Relaxed structures from a DFT study of Sc in place of Ga paired with O in place of N at the 180° domain wall on (10-10) in wurtzite GaN

They can include metastable forms and reference structures, such as a clean host or a free molecule. Learned potentials proposed many of the starting structures, and made any amorphous part.

The defect with the wall at one place (Ga107N107OSc, charge +1), relaxed in r2SCAN+rVV10:
216
Lattice="10.3488 0 0 0 9.5308 0 0.0003 1.5883 24.8542" pbc="T T T"
N 2.846 2.295 0.971
Ga 4.825 2.295 0.985
N 8.02 2.295 0.973
Ga 9.999 2.295 0.988
N 2.846 5.472 0.973
Ga 4.826 5.472 0.986
N 8.019 5.472 0.976
Ga 9.998 5.472 0.994
N 2.846 8.649 0.971
Ga 4.825 8.649 0.985
N 8.02 8.649 0.973
Ga 9.999 8.649 0.988
Ga 2.218 0.707 1.85
N 0.279 0.707 1.868
N 5.452 0.707 1.866
Ga 7.392 0.707 1.851
N 0.279 3.882 1.869
Ga 2.218 3.883 1.85
N 5.452 3.883 1.867
Ga 7.391 3.883 1.852
N 0.279 7.061 1.869
Ga 2.218 7.061 1.85
N 5.452 7.061 1.867
Ga 7.391 7.061 1.852
N 2.856 0.707 3.693
Ga 4.802 0.707 3.704
N 8.03 0.707 3.694
Ga 9.977 0.707 3.705
N 2.856 3.883 3.694
Ga 4.802 3.883 3.704
N 8.03 3.883 3.695
Ga 9.977 3.882 3.706
N 2.856 7.06 3.694
Ga 4.802 7.06 3.704
N 8.03 7.061 3.695
Ga 9.977 7.061 3.706
N 0.269 2.294 4.612
Ga 2.215 2.295 4.597
N 5.443 2.295 4.612
Ga 7.389 2.295 4.597
N 0.269 5.472 4.611
Ga 2.215 5.472 4.596
N 5.443 5.472 4.611
Ga 7.389 5.472 4.597
N 0.269 8.649 4.611
Ga 2.215 8.649 4.596
N 5.443 8.649 4.611
Ga 7.389 8.649 4.597
N 2.865 2.295 6.439
N 8.039 2.295 6.439
N 2.865 5.472 6.438
N 8.039 5.472 6.438
Ga 9.978 5.472 6.449
N 2.865 8.649 6.438
N 8.039 8.649 6.438
Ga 9.978 8.649 6.449
Ga 4.804 2.295 6.451
Ga 9.978 2.295 6.451
Ga 4.804 5.471 6.45
Ga 4.804 8.649 6.45
N 0.258 0.706 7.331
Ga 2.237 0.706 7.316
N 5.431 0.706 7.333
Ga 7.41 0.706 7.316
N 0.258 3.884 7.331
Ga 2.237 3.884 7.316
N 5.431 3.883 7.333
Ga 7.41 3.884 7.316
N 0.259 7.06 7.328
Ga 2.238 7.06 7.315
N 5.431 7.06 7.332
Ga 7.41 7.06 7.314
Ga 0.326 0.706 9.263
N 2.304 0.706 9.266
Ga 5.5 0.706 9.267
N 7.479 0.706 9.265
Ga 0.326 3.884 9.262
N 2.304 3.884 9.266
Ga 5.5 3.884 9.267
N 7.479 3.884 9.265
Ga 0.326 7.06 9.258
N 2.304 7.06 9.266
Ga 5.499 7.06 9.265
N 7.478 7.06 9.262
Ga 2.936 2.295 10.13
Ga 8.107 2.295 10.129
Ga 2.935 5.473 10.135
Ga 8.105 5.474 10.131
Ga 2.935 8.648 10.134
Ga 8.106 8.647 10.131
N 4.875 2.295 10.161
N 10.048 2.295 10.155
N 4.874 5.472 10.161
N 10.047 5.474 10.154
N 4.874 8.648 10.161
N 10.047 8.646 10.154
Ga 0.363 2.295 11.968
N 2.304 2.295 11.988
Ga 5.529 2.295 11.986
N 7.476 2.295 11.986
Ga 0.358 5.484 11.969
N 2.301 5.472 11.992
Ga 5.528 5.476 11.986
N 7.474 5.476 11.985
Ga 0.358 8.636 11.969
N 2.301 8.648 11.991
Ga 5.528 8.644 11.986
N 7.474 8.645 11.985
Ga 2.946 3.883 12.888
N 4.891 3.885 12.905
Ga 8.106 3.888 12.877
N 10.059 3.884 12.882
Ga 2.941 7.06 12.901
N 4.889 7.06 12.91
Ga 8.111 7.06 12.897
N 10.064 7.06 12.912
Ga 2.945 10.238 12.888
N 4.891 10.236 12.905
Ga 8.107 10.233 12.877
N 10.06 10.236 12.882
N 2.302 3.875 14.745
Ga 5.525 3.897 14.731
N 7.488 3.896 14.727
Ga 0.383 3.966 14.656
Ga 0.358 7.06 14.741
N 2.302 7.06 14.745
Ga 5.53 7.06 14.739
N 7.484 7.06 14.741
Ga 0.382 10.154 14.656
N 2.302 10.245 14.745
Ga 5.525 10.223 14.731
N 7.488 10.225 14.727
O 10.017 2.295 15.495
Ga 7.997 2.295 15.62
Ga 2.979 2.295 15.661
N 4.927 2.295 15.655
Ga 2.948 5.477 15.668
N 4.893 5.472 15.66
Ga 8.113 5.479 15.665
N 10.069 5.455 15.67
Ga 2.947 8.643 15.668
N 4.893 8.648 15.66
Ga 8.112 8.642 15.666
N 10.069 8.664 15.67
Sc 0.301 2.295 17.47
N 2.359 2.295 17.491
Ga 5.544 2.295 17.508
N 7.543 2.295 17.486
Ga 0.369 5.492 17.52
N 2.315 5.471 17.498
Ga 5.53 5.478 17.501
N 7.477 5.479 17.49
Ga 0.37 8.628 17.52
N 2.315 8.649 17.498
Ga 5.53 8.643 17.501
N 7.477 8.642 17.491
Ga 2.966 3.888 18.427
N 4.917 3.884 18.417
Ga 8.105 3.917 18.442
Ga 2.95 7.06 18.427
N 4.895 7.06 18.417
Ga 8.118 7.06 18.424
N 10.067 7.06 18.42
Ga 2.966 10.233 18.427
N 4.917 10.237 18.417
Ga 8.106 10.204 18.442
N 10.044 3.957 18.465
N 10.045 10.164 18.465
N 2.308 3.885 20.249
N 7.48 7.06 20.25
N 2.308 10.236 20.249
Ga 0.357 3.9 20.292
Ga 5.527 3.885 20.271
N 7.474 3.884 20.26
Ga 0.352 7.06 20.271
N 2.302 7.06 20.25
Ga 5.529 7.06 20.262
Ga 0.357 10.22 20.292
Ga 5.527 10.236 20.271
N 7.474 10.237 20.26
Ga 2.945 2.295 21.17
N 4.889 2.295 21.17
Ga 8.121 2.295 21.172
N 10.068 2.295 21.172
Ga 2.946 5.474 21.171
N 4.89 5.474 21.17
Ga 8.12 5.475 21.176
N 10.064 5.481 21.191
Ga 2.946 8.646 21.171
N 4.89 8.646 21.17
Ga 8.12 8.646 21.176
N 10.064 8.639 21.19
Ga 0.35 2.295 23.027
N 2.289 2.295 22.997
Ga 5.524 2.295 23.022
N 7.465 2.295 22.998
Ga 0.351 5.476 23.036
N 2.291 5.472 22.999
Ga 5.524 5.473 23.022
N 7.463 5.473 23.001
Ga 0.351 8.645 23.036
N 2.291 8.648 22.999
Ga 5.524 8.648 23.022
N 7.463 8.647 23.001
Ga 2.917 3.883 23.888
N 4.896 3.883 23.893
Ga 8.09 3.884 23.89
N 10.07 3.883 23.897
Ga 2.918 7.06 23.89
N 4.896 7.06 23.895
Ga 8.091 7.06 23.894
N 10.07 7.06 23.907
Ga 2.917 10.237 23.888
N 4.896 10.237 23.893
Ga 8.09 10.237 23.89
N 10.07 10.237 23.897

The defect with the wall at one place (Ga107N107OSc, charge +1), relaxed in r2SCAN+rVV10:
216
Lattice="10.3488 0 0 0 9.5308 0 0.0003 1.5883 24.8542" pbc="T T T"
N 2.866 2.294 0.967
Ga 4.845 2.294 0.969
N 8.04 2.294 0.97
Ga 10.018 2.294 0.962
N 2.865 5.47 0.969
Ga 4.843 5.47 0.971
N 8.039 5.47 0.971
Ga 10.018 5.47 0.967
N 2.864 8.648 0.969
Ga 4.843 8.648 0.971
N 8.039 8.648 0.971
Ga 10.018 8.649 0.966
Ga 2.238 0.707 1.835
Ga 7.409 0.706 1.839
Ga 2.238 3.88 1.835
Ga 7.409 3.881 1.839
Ga 2.237 7.059 1.833
Ga 7.407 7.059 1.835
N 0.297 0.708 1.857
N 5.47 0.706 1.864
N 0.297 3.88 1.858
N 5.47 3.882 1.864
N 0.296 7.059 1.858
N 5.469 7.059 1.865
N 2.87 0.709 3.689
Ga 4.816 0.71 3.69
N 8.044 0.706 3.696
Ga 9.986 0.718 3.673
N 2.87 3.878 3.689
Ga 4.816 3.878 3.69
N 8.044 3.882 3.696
Ga 9.986 3.869 3.673
N 2.869 7.059 3.69
Ga 4.815 7.059 3.69
N 8.041 7.059 3.692
Ga 9.981 7.059 3.672
N 0.28 2.294 4.616
Ga 2.233 2.294 4.601
N 5.455 2.294 4.614
Ga 7.404 2.294 4.605
N 0.285 5.47 4.585
Ga 2.238 5.466 4.581
N 5.454 5.469 4.609
Ga 7.399 5.471 4.592
N 0.285 8.649 4.585
N 5.454 8.649 4.609
Ga 7.399 8.647 4.592
Ga 2.238 8.652 4.581
N 2.861 2.294 6.445
Ga 4.814 2.294 6.443
N 8.042 2.294 6.449
Ga 9.987 2.294 6.445
Ga 9.962 5.387 6.36
N 2.857 5.458 6.431
Ga 4.819 5.457 6.434
N 8.043 5.479 6.449
N 8.043 8.639 6.449
N 2.857 8.66 6.431
Ga 4.819 8.661 6.434
Ga 9.962 8.731 6.36
O 0.327 7.06 7.199
Ga 2.347 7.059 7.324
N 0.275 0.69 7.374
Ga 2.232 0.712 7.369
N 5.451 0.706 7.364
Ga 7.397 0.711 7.372
N 0.276 3.898 7.373
Ga 2.232 3.875 7.369
N 5.451 3.882 7.364
Ga 7.397 3.877 7.372
N 5.418 7.059 7.359
Ga 7.366 7.059 7.364
N 2.868 0.713 9.194
Ga 4.814 0.711 9.204
N 8.03 0.704 9.202
Ga 9.975 0.726 9.224
N 2.868 3.875 9.194
Ga 4.814 3.876 9.204
N 8.029 3.883 9.202
Ga 9.975 3.861 9.223
N 2.802 7.059 9.19
Ga 4.801 7.059 9.211
N 7.984 7.059 9.195
Sc 10.043 7.059 9.174
N 0.277 2.294 10.123
Ga 2.226 2.294 10.127
N 5.449 2.294 10.121
Ga 7.394 2.294 10.131
Ga 2.238 5.438 10.146
N 5.427 5.47 10.12
Ga 7.378 5.466 10.131
N 5.427 8.648 10.12
Ga 2.239 8.681 10.146
Ga 7.378 8.652 10.131
N 0.299 5.397 10.168
N 0.3 8.721 10.169
N 2.864 2.294 11.953
Ga 4.814 2.294 11.966
N 8.042 2.294 11.954
Ga 9.992 2.294 11.975
N 2.87 5.47 11.964
Ga 4.817 5.47 11.975
N 8.036 5.469 11.953
Ga 9.987 5.454 11.995
N 2.87 8.648 11.964
Ga 4.817 8.649 11.975
N 8.036 8.649 11.953
Ga 9.987 8.665 11.996
N 0.28 3.873 12.894
Ga 2.224 3.879 12.88
N 5.454 3.88 12.874
Ga 7.398 3.88 12.875
N 0.276 7.059 12.875
Ga 2.222 7.059 12.876
N 5.455 7.059 12.874
Ga 7.399 7.059 12.874
N 0.28 10.246 12.894
Ga 2.224 10.239 12.88
N 5.454 10.238 12.874
Ga 7.398 10.239 12.875
N 2.88 3.881 14.705
Ga 4.82 3.881 14.726
N 8.052 3.882 14.703
Ga 9.992 3.878 14.739
N 2.878 7.059 14.703
Ga 4.819 7.059 14.726
N 8.054 7.059 14.701
Ga 9.994 7.059 14.731
N 2.88 10.237 14.705
Ga 4.82 10.237 14.726
N 8.052 10.236 14.703
Ga 9.992 10.24 14.739
N 0.274 2.294 15.61
Ga 2.253 2.294 15.598
N 5.448 2.294 15.598
Ga 7.425 2.294 15.594
N 0.274 5.471 15.601
Ga 2.253 5.47 15.594
N 5.448 5.471 15.597
Ga 7.426 5.471 15.592
N 0.274 8.647 15.601
Ga 2.253 8.648 15.594
N 5.448 8.648 15.597
Ga 7.426 8.647 15.592
N 2.324 2.293 17.534
Ga 5.517 2.293 17.544
N 7.496 2.293 17.531
Ga 0.344 5.471 17.546
N 2.323 5.47 17.531
Ga 5.517 5.471 17.543
N 7.497 5.471 17.529
Ga 0.344 8.647 17.546
N 2.323 8.648 17.531
Ga 5.517 8.647 17.543
N 7.497 8.647 17.529
Ga 0.345 2.293 17.552
Ga 2.951 3.883 18.41
N 4.89 3.882 18.425
Ga 8.124 3.882 18.409
N 10.064 3.883 18.427
Ga 2.95 7.059 18.409
N 4.89 7.059 18.424
Ga 8.124 7.059 18.408
N 10.064 7.059 18.426
Ga 2.951 10.235 18.41
N 4.89 10.235 18.425
Ga 8.124 10.235 18.409
N 10.064 10.235 18.427
Ga 0.366 3.883 20.264
N 2.312 3.882 20.253
Ga 5.541 3.882 20.263
N 7.487 3.882 20.252
Ga 0.366 7.059 20.263
N 2.312 7.059 20.252
Ga 5.54 7.059 20.262
N 7.486 7.059 20.252
Ga 0.366 10.235 20.264
N 2.312 10.235 20.253
Ga 5.541 10.236 20.263
N 7.487 10.236 20.252
Ga 2.954 2.293 21.155
N 4.9 2.293 21.169
Ga 8.128 2.293 21.155
N 10.074 2.293 21.169
Ga 2.954 5.471 21.155
N 4.9 5.471 21.169
Ga 8.128 5.471 21.155
N 10.074 5.471 21.17
Ga 2.954 8.647 21.156
N 4.9 8.647 21.17
Ga 8.128 8.647 21.155
N 10.074 8.647 21.17
Ga 0.365 2.293 23.007
N 2.304 2.293 22.997
Ga 5.539 2.293 23.008
N 7.478 2.293 22.997
Ga 0.365 5.471 23.007
N 2.304 5.471 22.997
Ga 5.539 5.471 23.008
N 7.478 5.471 22.997
Ga 0.364 8.647 23.009
N 2.304 8.647 22.998
Ga 5.539 8.647 23.009
N 7.478 8.647 22.998
Ga 2.933 3.882 23.873
N 4.912 3.882 23.89
Ga 8.105 3.882 23.874
N 10.084 3.882 23.886
Ga 2.933 7.059 23.874
N 4.912 7.059 23.891
Ga 8.106 7.059 23.875
N 10.085 7.059 23.889
Ga 2.933 10.236 23.874
N 4.912 10.236 23.891
Ga 8.106 10.236 23.874
N 10.085 10.236 23.889

The defect with the wall at one place (Ga107N107OSc, charge +1), relaxed in r2SCAN+rVV10:
216
Lattice="10.3488 0 0 0 9.5308 0 0.0003 1.5883 24.8542" pbc="T T T"
N 2.855 2.295 0.968
Ga 4.834 2.295 0.971
N 8.029 2.295 0.966
Ga 10.008 2.295 0.969
N 2.855 5.472 0.968
Ga 4.834 5.472 0.971
N 8.029 5.472 0.967
Ga 10.008 5.472 0.97
N 2.855 8.649 0.969
Ga 4.834 8.649 0.972
N 8.029 8.649 0.968
Ga 10.008 8.649 0.971
Ga 2.227 0.707 1.837
Ga 7.4 0.707 1.836
Ga 2.227 3.884 1.837
Ga 7.4 3.884 1.835
Ga 2.227 7.06 1.837
Ga 7.4 7.06 1.836
N 0.287 0.707 1.859
N 5.461 0.707 1.861
N 0.287 3.884 1.856
N 5.46 3.884 1.86
N 0.287 7.06 1.86
N 5.461 7.06 1.861
N 2.863 0.708 3.69
Ga 4.809 0.708 3.691
N 8.038 0.708 3.688
Ga 9.983 0.708 3.687
N 2.863 3.884 3.689
Ga 4.809 3.884 3.689
N 8.038 3.884 3.685
Ga 9.983 3.884 3.683
N 2.863 7.059 3.69
Ga 4.809 7.06 3.691
N 8.038 7.059 3.688
Ga 9.983 7.059 3.687
N 0.276 2.298 4.601
Ga 2.223 2.297 4.586
N 5.448 2.296 4.605
Ga 7.393 2.297 4.581
N 0.276 5.469 4.601
Ga 2.222 5.471 4.586
N 5.448 5.471 4.605
Ga 7.394 5.47 4.581
N 0.276 8.649 4.6
Ga 2.223 8.649 4.581
N 5.45 8.649 4.604
Ga 7.395 8.649 4.579
N 2.869 2.298 6.437
Ga 4.811 2.3 6.439
N 8.043 2.299 6.43
Ga 9.979 2.307 6.425
N 2.869 5.469 6.437
Ga 4.811 5.467 6.439
N 8.043 5.468 6.43
Ga 9.98 5.46 6.426
N 2.875 8.649 6.431
Ga 4.816 8.649 6.437
N 8.042 8.649 6.431
Ga 9.977 8.649 6.423
N 0.266 0.709 7.301
Ga 2.256 0.704 7.301
N 5.435 0.709 7.326
Ga 7.411 0.712 7.295
N 0.258 3.884 7.338
Ga 2.241 3.884 7.32
N 5.436 3.884 7.331
Ga 7.413 3.884 7.314
N 0.266 7.059 7.301
Ga 2.256 7.063 7.301
N 5.435 7.059 7.326
Ga 7.411 7.056 7.295
N 7.495 0.72 9.248
Ga 0.336 0.791 9.195
Ga 0.336 6.977 9.195
N 7.495 7.048 9.248
N 2.288 0.698 9.268
Ga 5.498 0.72 9.257
Ga 0.325 3.884 9.276
N 2.298 3.884 9.271
Ga 5.497 3.884 9.268
N 7.482 3.884 9.263
Ga 5.498 7.048 9.257
N 2.288 7.07 9.268
O 9.999 8.649 9.989
Ga 2.963 8.649 10.146
Ga 7.99 8.649 10.109
Ga 2.933 2.297 10.154
N 4.873 2.294 10.159
Ga 8.097 2.305 10.156
N 10.044 2.285 10.178
Ga 2.933 5.47 10.154
N 4.872 5.474 10.158
Ga 8.097 5.463 10.156
N 10.044 5.483 10.178
N 4.905 8.649 10.152
Ga 0.366 2.316 12.027
N 2.307 2.294 11.995
Ga 5.524 2.301 12.003
N 7.467 2.302 11.989
Ga 0.366 5.451 12.027
N 2.307 5.473 11.995
Ga 5.524 5.467 12.003
N 7.467 5.465 11.989
Sc 0.298 8.648 11.971
N 2.351 8.649 11.989
Ga 5.539 8.649 12.007
N 7.535 8.649 11.981
Ga 2.941 3.884 12.922
N 4.886 3.884 12.913
Ga 8.109 3.884 12.92
N 10.059 3.883 12.919
Ga 8.096 7.028 12.938
Ga 2.957 7.057 12.923
N 4.909 7.061 12.912
Ga 2.957 10.242 12.923
N 4.909 10.237 12.912
Ga 8.097 10.27 12.938
N 10.037 6.988 12.963
N 10.038 10.309 12.963
N 2.298 3.884 14.748
N 7.476 3.884 14.747
N 2.304 7.059 14.747
N 2.304 10.239 14.747
Ga 0.35 3.884 14.768
Ga 5.526 3.884 14.757
Ga 0.355 7.044 14.788
Ga 5.524 7.06 14.765
N 7.47 7.061 14.758
Ga 5.525 10.239 14.765
N 7.47 10.238 14.757
Ga 0.355 10.254 14.788
Ga 2.939 2.298 15.676
N 4.886 2.297 15.666
Ga 8.112 2.298 15.68
N 10.06 2.304 15.687
Ga 2.938 5.469 15.676
N 4.886 5.47 15.666
Ga 8.112 5.469 15.68
N 10.06 5.463 15.687
Ga 2.937 8.649 15.675
N 4.885 8.649 15.666
Ga 8.114 8.649 15.676
N 10.064 8.649 15.669
Ga 0.351 2.299 17.522
N 2.299 2.296 17.502
Ga 5.523 2.296 17.508
N 7.471 2.296 17.503
Ga 0.351 5.468 17.522
N 2.299 5.471 17.502
Ga 5.523 5.471 17.508
N 7.471 5.471 17.503
Ga 0.35 8.649 17.514
N 2.298 8.649 17.501
Ga 5.524 8.649 17.508
N 7.473 8.649 17.501
Ga 2.938 3.884 18.423
N 4.886 3.884 18.417
Ga 8.111 3.884 18.424
N 10.059 3.883 18.429
Ga 2.938 7.061 18.421
N 4.886 7.061 18.416
Ga 8.111 7.06 18.422
N 10.06 7.061 18.42
Ga 2.938 10.237 18.421
N 4.886 10.237 18.416
Ga 8.111 10.238 18.422
N 10.06 10.237 18.42
Ga 0.349 3.883 20.264
N 2.298 3.883 20.252
Ga 5.522 3.883 20.257
N 7.472 3.883 20.253
Ga 0.348 7.061 20.259
N 2.298 7.061 20.251
Ga 5.523 7.06 20.256
N 7.472 7.06 20.251
Ga 0.349 10.237 20.259
N 2.298 10.237 20.251
Ga 5.523 10.237 20.256
N 7.472 10.237 20.251
Ga 2.942 2.294 21.161
N 4.887 2.295 21.166
Ga 8.116 2.294 21.161
N 10.061 2.294 21.17
Ga 2.942 5.472 21.16
N 4.887 5.472 21.166
Ga 8.116 5.472 21.161
N 10.061 5.473 21.17
Ga 2.942 8.649 21.16
N 4.887 8.649 21.166
Ga 8.116 8.649 21.16
N 10.061 8.649 21.168
Ga 0.351 2.294 23.011
N 2.291 2.295 22.996
Ga 5.526 2.295 23.009
N 7.465 2.294 22.996
Ga 0.351 5.472 23.011
N 2.291 5.472 22.996
Ga 5.525 5.472 23.009
N 7.465 5.472 22.996
Ga 0.351 8.649 23.01
N 2.291 8.649 22.996
Ga 5.526 8.649 23.008
N 7.465 8.649 22.995
Ga 2.921 3.883 23.877
N 4.899 3.883 23.887
Ga 8.095 3.883 23.876
N 10.073 3.883 23.887
Ga 2.921 7.06 23.877
N 4.899 7.061 23.887
Ga 8.095 7.061 23.876
N 10.073 7.061 23.888
Ga 2.921 10.237 23.878
N 4.899 10.237 23.888
Ga 8.095 10.237 23.877
N 10.074 10.237 23.889

The defect with the wall at one place (Ga107N107OSc, charge +1), relaxed in r2SCAN+rVV10:
216
Lattice="10.3488 0 0 0 9.5308 0 0.0003 1.5883 24.8542" pbc="T T T"
N 2.858 2.295 0.968
Ga 4.837 2.295 0.971
N 8.032 2.295 0.969
Ga 10.011 2.295 0.968
N 2.858 5.472 0.968
Ga 4.837 5.472 0.971
N 8.032 5.472 0.969
Ga 10.011 5.472 0.968
N 2.858 8.649 0.969
Ga 4.837 8.649 0.971
N 8.032 8.649 0.97
Ga 10.011 8.649 0.97
Ga 2.231 0.707 1.839
Ga 7.404 0.707 1.84
Ga 2.232 3.883 1.839
Ga 7.404 3.883 1.839
Ga 2.231 7.06 1.839
Ga 7.404 7.06 1.84
N 0.291 0.707 1.857
N 5.465 0.707 1.861
N 0.292 3.883 1.854
N 5.465 3.883 1.861
N 0.291 7.06 1.858
N 5.465 7.06 1.861
N 2.869 0.707 3.69
Ga 4.815 0.707 3.69
N 8.043 0.707 3.691
Ga 9.988 0.708 3.683
N 2.871 3.883 3.689
Ga 4.815 3.883 3.69
N 8.043 3.883 3.69
Ga 9.988 3.883 3.678
N 2.869 7.059 3.69
Ga 4.814 7.059 3.69
N 8.043 7.059 3.691
Ga 9.988 7.059 3.683
N 0.285 2.298 4.596
Ga 2.235 2.296 4.591
N 5.457 2.295 4.607
Ga 7.405 2.296 4.593
N 0.285 5.468 4.596
Ga 2.235 5.47 4.591
N 5.457 5.472 4.607
Ga 7.405 5.471 4.593
N 0.284 8.649 4.595
Ga 2.234 8.649 4.588
N 5.456 8.649 4.606
Ga 7.404 8.649 4.589
N 2.87 2.297 6.44
Ga 4.82 2.299 6.435
N 8.044 2.296 6.441
Ga 9.991 2.309 6.412
N 2.87 5.469 6.44
Ga 4.82 5.468 6.435
N 8.044 5.47 6.441
Ga 9.991 5.457 6.412
N 2.87 8.649 6.437
Ga 4.819 8.649 6.432
N 8.042 8.649 6.439
Ga 9.987 8.649 6.41
N 0.288 0.709 7.322
Ga 2.236 0.707 7.329
Ga 7.393 0.707 7.331
Ga 2.227 3.883 7.344
Ga 7.4 3.883 7.347
N 0.288 7.058 7.322
Ga 2.236 7.059 7.329
Ga 7.393 7.059 7.331
N 5.452 0.706 7.358
N 0.279 3.883 7.363
N 5.455 3.883 7.36
N 5.452 7.061 7.358
Ga 9.969 0.789 9.1
Ga 9.969 6.978 9.101
N 2.867 0.708 9.184
Ga 4.826 0.714 9.194
N 8.057 0.704 9.185
N 2.872 3.883 9.188
Ga 4.816 3.883 9.196
N 8.053 3.883 9.193
Ga 9.992 3.883 9.203
N 2.867 7.059 9.184
Ga 4.826 7.053 9.194
N 8.057 7.062 9.185
O 0.275 8.649 9.899
N 0.272 2.277 10.091
Ga 2.258 2.3 10.084
N 5.438 2.295 10.083
Ga 7.415 2.299 10.084
N 0.272 5.489 10.091
Ga 2.258 5.466 10.084
N 5.438 5.472 10.083
Ga 7.415 5.467 10.083
Ga 2.368 8.649 10.085
N 5.443 8.649 10.089
Ga 7.413 8.649 10.062
N 2.312 2.297 12.019
Ga 5.492 2.298 12.032
N 7.468 2.302 12.019
N 2.313 5.469 12.019
Ga 5.492 5.469 12.032
N 7.468 5.464 12.019
Sc 0.169 8.648 11.964
N 2.275 8.649 11.985
Ga 5.533 8.649 12.037
N 7.569 8.649 12.006
Ga 0.338 2.316 12.053
Ga 0.338 5.45 12.053
Ga 2.936 3.883 12.918
N 4.871 3.883 12.918
Ga 8.103 3.883 12.912
N 10.044 3.883 12.922
Ga 8.088 7.021 12.941
Ga 2.928 7.063 12.905
N 4.877 7.07 12.911
Ga 2.928 10.234 12.905
N 4.877 10.228 12.911
Ga 8.088 10.276 12.941
N 10.023 6.974 12.979
N 10.023 10.322 12.979
N 2.288 3.883 14.747
N 7.469 3.883 14.748
N 2.295 7.062 14.741
N 2.295 10.236 14.741
Ga 0.342 3.883 14.774
Ga 5.523 3.883 14.763
Ga 0.349 7.044 14.795
Ga 5.511 7.06 14.769
N 7.454 7.059 14.762
Ga 5.511 10.237 14.769
N 7.455 10.238 14.762
Ga 0.349 10.253 14.795
Ga 2.927 2.297 15.67
N 4.875 2.297 15.665
Ga 8.102 2.298 15.68
N 10.051 2.304 15.691
Ga 2.927 5.47 15.67
N 4.875 5.469 15.665
Ga 8.102 5.468 15.68
N 10.051 5.462 15.691
Ga 2.926 8.649 15.672
N 4.873 8.649 15.668
Ga 8.1 8.649 15.676
N 10.052 8.649 15.67
Ga 0.343 2.299 17.524
N 2.292 2.295 17.5
Ga 5.515 2.295 17.509
N 7.463 2.296 17.505
Ga 0.343 5.467 17.524
N 2.292 5.472 17.5
Ga 5.515 5.471 17.509
N 7.463 5.47 17.505
Ga 0.34 8.649 17.515
N 2.289 8.649 17.5
Ga 5.516 8.649 17.51
N 7.465 8.649 17.503
Ga 2.931 3.883 18.42
N 4.878 3.883 18.417
Ga 8.104 3.883 18.426
N 10.052 3.883 18.432
Ga 2.93 7.06 18.42
N 4.878 7.06 18.416
Ga 8.104 7.06 18.423
N 10.052 7.06 18.422
Ga 2.93 10.237 18.42
N 4.878 10.237 18.416
Ga 8.104 10.237 18.423
N 10.052 10.237 18.422
Ga 0.344 3.883 20.265
N 2.294 3.883 20.251
Ga 5.518 3.883 20.257
N 7.466 3.883 20.255
Ga 0.343 7.061 20.26
N 2.293 7.06 20.251
Ga 5.518 7.06 20.256
N 7.467 7.06 20.253
Ga 0.343 10.236 20.259
N 2.293 10.237 20.251
Ga 5.518 10.237 20.256
N 7.467 10.237 20.253
Ga 2.938 2.294 21.16
N 4.883 2.294 21.167
Ga 8.112 2.294 21.162
N 10.057 2.293 21.171
Ga 2.938 5.472 21.16
N 4.883 5.472 21.167
Ga 8.112 5.472 21.162
N 10.057 5.473 21.17
Ga 2.938 8.649 21.16
N 4.883 8.649 21.166
Ga 8.112 8.649 21.161
N 10.057 8.649 21.169
Ga 0.35 2.294 23.011
N 2.29 2.295 22.997
Ga 5.524 2.295 23.009
N 7.464 2.294 22.998
Ga 0.35 5.472 23.01
N 2.29 5.472 22.997
Ga 5.524 5.472 23.008
N 7.463 5.472 22.998
Ga 0.35 8.649 23.009
N 2.29 8.649 22.996
Ga 5.524 8.649 23.008
N 7.464 8.649 22.997
Ga 2.92 3.883 23.878
N 4.899 3.883 23.887
Ga 8.093 3.883 23.878
N 10.072 3.883 23.887
Ga 2.92 7.06 23.878
N 4.899 7.06 23.888
Ga 8.093 7.06 23.878
N 10.072 7.061 23.887
Ga 2.92 10.237 23.878
N 4.899 10.237 23.888
Ga 8.094 10.237 23.879
N 10.073 10.237 23.888
